Relaxed structures: P4/nmm SnO(001) on P-4m2 Ga2AsP(112) [zincblende (110)]

6 cells of SnO(001) on 2 of Ga2AsP(112), with [110] along [1-10]; the film is strained by +3.0% and −2.6% in the plane and +0.4% along its normal. The learned potential PET-MAD placed the film on the substrate, for up to three pairs of terminations. DFT then relaxed up to 6 Å on each side of the interface, with the rest of the substrate held and the rest of the film rigid, and the same atoms of each slab alone.

The interface (24 As, 48 Ga, 60 O, 24 P and 60 Sn atoms), relaxed in r2SCAN+rVV10:
216
Lattice="5.5327 0 0 0 15.6892 0 0 0 60.48" pbc="T T F"
As 2.957 5.832 6.994
As 2.957 13.676 6.994
P 2.917 1.844 7.116
P 2.917 9.689 7.116
Ga 1.821 3.817 7.67
Ga 1.735 7.78 7.706
Ga 1.821 11.661 7.67
Ga 1.735 15.625 7.706
Ga 4.163 1.84 9.135
Ga 4.163 9.684 9.135
As 5.525 3.853 9.225
Ga 4.126 5.849 9.172
As 5.525 11.698 9.225
Ga 4.126 13.693 9.172
P 5.53 7.756 9.264
P 5.53 15.601 9.264
As 2.796 1.891 11.179
Ga 1.387 3.877 11.231
P 2.787 5.8 11.171
Ga 1.411 7.736 11.185
As 2.796 9.735 11.179
Ga 1.387 11.722 11.231
P 2.787 13.644 11.171
Ga 1.411 15.581 11.185
Ga 4.15 5.769 13.116
Ga 4.15 13.613 13.116
Ga 4.15 1.915 13.185
P 0 3.842 13.15
As 0 7.764 13.15
Ga 4.15 9.76 13.185
P 0 11.687 13.15
As 0 15.609 13.15
P 2.766 1.891 15.111
Ga 1.383 3.817 15.077
As 2.766 5.813 15.111
Ga 1.383 7.809 15.146
P 2.766 9.735 15.111
Ga 1.383 11.662 15.077
As 2.766 13.658 15.111
Ga 1.383 15.653 15.146
Ga 4.15 1.866 17.038
Ga 4.15 9.711 17.038
As 0 3.862 17.072
Ga 4.15 5.858 17.107
P 0 7.784 17.072
As 0 11.707 17.072
Ga 4.15 13.702 17.107
P 0 15.629 17.072
As 2.766 1.911 19.034
P 2.766 5.833 19.034
Ga 1.383 7.76 18.999
As 2.766 9.756 19.034
P 2.766 13.678 19.034
Ga 1.383 15.604 18.999
Ga 1.383 3.907 19.068
Ga 1.383 11.751 19.068
Ga 4.15 1.956 21.029
P 0 3.882 20.995
Ga 4.15 5.809 20.96
As 0 7.804 20.995
Ga 4.15 9.8 21.029
P 0 11.727 20.995
Ga 4.15 13.653 20.96
As 0 15.649 20.995
Ga 1.383 3.858 22.921
Ga 1.383 11.702 22.921
Ga 1.383 0.004 22.99
P 2.766 1.931 22.956
As 2.766 5.853 22.956
Ga 1.383 7.849 22.99
P 2.766 9.776 22.956
As 2.766 13.698 22.956
Ga 4.17 1.895 24.848
As 0.037 3.88 24.906
Ga 4.197 5.881 24.895
P 5.522 7.833 24.903
Ga 4.112 9.757 24.93
As 0.003 11.729 24.95
P 5.522 15.646 24.906
Ga 4.127 13.71 24.989
As 2.789 1.903 26.849
P 2.791 5.874 26.799
Ga 1.352 7.764 26.835
Ga 1.348 15.617 26.84
Ga 1.459 3.933 26.891
P 2.697 13.695 26.933
As 2.697 9.773 26.958
Ga 1.289 11.775 27.03
Ga 4.523 5.803 28.341
Ga 4.624 1.975 28.387
Ga 4.247 9.661 28.826
Ga 4.167 13.804 28.781
P 0.228 3.927 28.885
P 5.339 11.757 28.895
As 0.212 7.765 28.973
As 0.216 15.629 28.982
Sn 1.339 11.741 31.102
Sn 1.19 1.471 31.641
Sn 1.256 6.285 31.629
Sn 3.954 9.138 31.567
Sn 3.889 14.313 31.558
Sn 4.076 3.863 31.959
O 0.175 10.348 32.24
O 0.116 13.085 32.258
O 5.062 0.065 32.468
O 5.136 7.698 32.471
O 2.411 7.86 32.513
O 2.332 15.579 32.496
O 3.076 10.293 33.047
O 2.716 2.55 33.059
O 2.767 5.192 33.07
O 5.529 5.182 33.113
O 3.035 13.174 33.074
O 5.484 2.562 33.162
Sn 1.316 9.209 33.7
Sn 1.269 14.242 33.712
Sn 4.358 11.743 33.844
Sn 4.048 1.163 33.99
Sn 4.101 6.589 33.976
Sn 1.359 3.879 34.24
Sn 1.365 1.265 36.593
Sn 4.132 3.88 36.593
Sn 1.365 6.494 36.593
Sn 4.132 9.109 36.593
Sn 1.365 11.724 36.593
Sn 4.132 14.339 36.593
O 2.747 2.572 37.742
O 5.516 2.573 37.744
O 2.749 5.188 37.744
O 5.513 5.187 37.742
O 2.747 7.802 37.742
O 5.516 7.802 37.744
O 2.749 10.417 37.744
O 5.513 10.417 37.742
O 2.747 13.032 37.742
O 5.516 13.032 37.744
O 2.749 15.647 37.744
O 5.513 15.647 37.742
Sn 4.132 1.266 38.893
Sn 1.365 3.881 38.893
Sn 4.132 6.496 38.893
Sn 1.365 9.111 38.893
Sn 4.132 11.725 38.893
Sn 1.365 14.34 38.893
Sn 1.365 1.265 41.383
Sn 4.132 3.88 41.383
Sn 1.365 6.494 41.383
Sn 4.132 9.109 41.383
Sn 1.365 11.724 41.383
Sn 4.132 14.339 41.383
O 2.747 2.572 42.533
O 5.516 2.573 42.534
O 2.749 5.188 42.534
O 5.513 5.187 42.533
O 2.747 7.802 42.533
O 5.516 7.802 42.534
O 2.749 10.417 42.534
O 5.513 10.417 42.533
O 2.747 13.032 42.533
O 5.516 13.032 42.534
O 2.749 15.647 42.534
O 5.513 15.647 42.533
Sn 4.132 1.266 43.683
Sn 1.365 3.881 43.683
Sn 4.132 6.496 43.683
Sn 1.365 9.111 43.683
Sn 4.132 11.725 43.683
Sn 1.365 14.34 43.683
Sn 1.365 1.265 46.173
Sn 4.132 3.88 46.173
Sn 1.365 6.494 46.173
Sn 4.132 9.109 46.173
Sn 1.365 11.724 46.173
Sn 4.132 14.339 46.173
O 2.747 2.572 47.323
O 5.516 2.573 47.324
O 2.749 5.188 47.324
O 5.513 5.187 47.323
O 2.747 7.802 47.323
O 5.516 7.802 47.324
O 2.749 10.417 47.324
O 5.513 10.417 47.323
O 2.747 13.032 47.323
O 5.516 13.032 47.324
O 2.749 15.647 47.324
O 5.513 15.647 47.323
Sn 4.132 1.266 48.473
Sn 1.365 3.881 48.473
Sn 4.132 6.496 48.473
Sn 1.365 9.111 48.473
Sn 4.132 11.725 48.473
Sn 1.365 14.34 48.473
Sn 1.371 1.273 51.059
Sn 4.138 3.888 51.059
Sn 1.371 6.503 51.059
Sn 4.138 9.118 51.059
Sn 1.371 11.733 51.059
Sn 4.138 14.348 51.059
O 2.753 2.581 52.209
O 5.519 2.581 52.21
O 2.753 5.196 52.21
O 5.519 5.196 52.209
O 2.753 7.811 52.209
O 5.519 7.811 52.21
O 2.753 10.425 52.21
O 5.519 10.425 52.209
O 2.753 13.04 52.209
O 5.519 13.04 52.21
O 2.753 15.655 52.21
O 5.519 15.655 52.209
Sn 4.139 1.273 53.369
Sn 1.372 3.888 53.369
Sn 4.139 6.503 53.369
Sn 1.372 9.118 53.369
Sn 4.139 11.732 53.369
Sn 1.372 14.347 53.369

The strained slab of P4/nmm SnO(001) alone (60 O and 60 Sn atoms), relaxed in r2SCAN+rVV10:
120
Lattice="5.5327 0 0 0 15.6892 0 0 0 35.84" pbc="T T F"
Sn 1.343 1.262 7.085
Sn 4.112 3.878 7.085
Sn 1.341 6.492 7.085
Sn 4.107 9.107 7.085
Sn 1.345 11.721 7.085
Sn 4.107 14.337 7.085
O 2.729 2.57 8.241
O 5.494 2.57 8.245
O 2.724 5.184 8.241
O 5.491 5.184 8.246
O 2.719 7.799 8.242
O 5.485 7.799 8.245
O 2.725 10.414 8.246
O 5.493 10.414 8.241
O 2.724 13.029 8.245
O 5.489 13.029 8.242
O 2.72 15.644 8.245
O 5.487 15.644 8.242
Sn 4.109 1.262 9.396
Sn 1.344 3.877 9.395
Sn 4.106 6.491 9.395
Sn 1.341 9.106 9.396
Sn 4.109 11.721 9.395
Sn 1.34 14.336 9.396
Sn 1.336 1.255 11.98
Sn 4.103 3.87 11.98
Sn 1.336 6.485 11.98
Sn 4.103 9.1 11.98
Sn 1.336 11.715 11.98
Sn 4.103 14.33 11.98
O 2.717 2.563 13.129
O 5.486 2.563 13.13
O 2.72 5.178 13.13
O 5.484 5.178 13.129
O 2.717 7.793 13.129
O 5.486 7.793 13.13
O 2.72 10.408 13.13
O 5.484 10.408 13.129
O 2.717 13.023 13.129
O 5.486 13.023 13.13
O 2.72 15.638 13.13
O 5.484 15.637 13.129
Sn 4.103 1.257 14.28
Sn 1.336 3.872 14.28
Sn 4.103 6.486 14.28
Sn 1.336 9.101 14.28
Sn 4.103 11.716 14.28
Sn 1.336 14.331 14.28
Sn 1.336 1.255 16.77
Sn 4.103 3.87 16.77
Sn 1.336 6.485 16.77
Sn 4.103 9.1 16.77
Sn 1.336 11.715 16.77
Sn 4.103 14.33 16.77
O 2.717 2.563 17.919
O 5.486 2.563 17.921
O 2.72 5.178 17.921
O 5.484 5.178 17.919
O 2.717 7.793 17.919
O 5.486 7.793 17.921
O 2.72 10.408 17.921
O 5.484 10.408 17.919
O 2.717 13.023 17.919
O 5.486 13.023 17.921
O 2.72 15.638 17.921
O 5.484 15.637 17.919
Sn 4.103 1.257 19.07
Sn 1.336 3.872 19.07
Sn 4.103 6.486 19.07
Sn 1.336 9.101 19.07
Sn 4.103 11.716 19.07
Sn 1.336 14.331 19.07
Sn 1.336 1.255 21.56
Sn 4.103 3.87 21.56
Sn 1.336 6.485 21.56
Sn 4.103 9.1 21.56
Sn 1.336 11.715 21.56
Sn 4.103 14.33 21.56
O 2.717 2.563 22.71
O 5.486 2.563 22.711
O 2.72 5.178 22.711
O 5.484 5.178 22.71
O 2.717 7.793 22.71
O 5.486 7.793 22.711
O 2.72 10.408 22.711
O 5.484 10.408 22.71
O 2.717 13.023 22.71
O 5.486 13.023 22.711
O 2.72 15.638 22.711
O 5.484 15.637 22.71
Sn 4.103 1.257 23.86
Sn 1.336 3.872 23.86
Sn 4.103 6.486 23.86
Sn 1.336 9.101 23.86
Sn 4.103 11.716 23.86
Sn 1.336 14.331 23.86
Sn 1.342 1.264 26.445
Sn 4.108 3.879 26.445
Sn 1.342 6.494 26.445
Sn 4.108 9.109 26.445
Sn 1.342 11.723 26.445
Sn 4.108 14.338 26.445
O 2.724 2.572 27.596
O 5.49 2.572 27.597
O 2.724 5.186 27.597
O 5.49 5.186 27.596
O 2.724 7.801 27.596
O 5.49 7.801 27.597
O 2.724 10.416 27.597
O 5.49 10.416 27.596
O 2.724 13.031 27.596
O 5.49 13.031 27.597
O 2.724 15.646 27.597
O 5.49 15.646 27.596
Sn 4.109 1.264 28.756
Sn 1.343 3.879 28.756
Sn 4.109 6.494 28.756
Sn 1.343 9.108 28.756
Sn 4.109 11.723 28.756
Sn 1.343 14.338 28.756
